Crystal record: CdAlSiN3 (P21)

This crystal was derived from CaAlSiN3 (P21; itself a constructed crystal) by replacing Ca by Cd.

The geometry is from HSE06 (our DFT code, 420 eV cutoff) under symmetry constraints. Single-point runs followed with G0W0@HSE06 (VASP). Values from r2SCAN (our DFT code) follow a separate relaxation.

Computing times, on virtual CPUs of a shared AMD EPYC server
Method | k-points | One run
HSE06 (our DFT code) | 3×3×3 | 56 s on 1 CPU
r2SCAN (our DFT code) | 6×5×6 | 77 s on 1 CPU
MS-B86bl (VASP) | 6×5×6 | not given
r2SCAN+rVV10 (our DFT code) | 6×5×6 | 47 s on 1 CPU
HSEsol (our DFT code) | 3×3×3 | 49 s on 1 CPU
G0W0@HSE06 (VASP) | 3×2×3 | not given
evGW0@r2SCAN (VASP) | 3×2×3 | not given
G0W0+BSE (VASP) | 5×5×5 | not given
One run is the wall time to compute the 12-atom cell from scratch, at fixed geometry with those k-points, plus any analysis of its bands, orbitals and charges, which differs between methods. Semilocal runs correct the energies, forces and stresses of HSE06 (our DFT code) and HSEsol (our DFT code) for a coarse k-mesh, and a single run's time leaves them out. The time of a method with +BSE in its name includes its semilocal bands and screening, but not the run whose gap it borrows.

The G0W0@HSE06 gap is rough, as its basis and k-mesh aren't fully converged. The HSE06 k-mesh is coarse, which can put its gap about 0.05 eV off.

The crystal is monoclinic (P21). Its primitive cell in POSCAR format:
CdAlSiN3
1.0
5.5567 0 -0.0174
0 5.0496 0
-2.771 0 4.8363
N Al Si Cd
6 2 2 2
Direct
0.1756 0.6031 0.6055
0.8244 0.1031 0.3945
0.2417 0.0374 0.0184
0.7583 0.5374 0.9816
0.4482 0.1273 0.5955
0.5518 0.6273 0.4045
0.1728 0.971 0.6616
0.8272 0.471 0.3384
0.4869 0.4759 0.6529
0.5131 0.9759 0.3471
0.1687 0.483 0.9959
0.8313 0.983 0.0041

Al has 4 N at 1.86 to 1.91 Å; Cd has 4 N at 2.26 to 2.32 Å; Si has 4 N at 1.72 to 1.78 Å.

Property | HSE06 | G0W0@HSE06 | r2SCAN
Band gap (eV) | 3.27 | 3.78 | 2.45
Formation energy (eV/atom) | −0.915 | n/a | −1.035
Volume per atom (Å³) | 11.29 | n/a | 11.34
Harmonic-mean electron mass (m_e) | n/a | n/a | 0.353
Harmonic-mean hole mass (m_e) | n/a | n/a | 1.12

In HSE06 the gap is indirect. The self-consistent evGW0@r2SCAN in the program VASP gives a band gap of 3.54 eV. Excitons were added by the Bethe-Salpeter equation (G0W0+BSE, in VASP), on r2SCAN bands moved rigidly to the gap of G0W0@HSE06. The equation's k-mesh and limited bands can put its refractive index 5% off, or 10% near the absorption edge. Too narrow a borrowed gap puts the excitons too low by as much, and an index too high. In G0W0+BSE, the mean refractive index at 589 nm is 2.26.

At 0 K, HSE06 finds no imaginary vibration at the zone centre.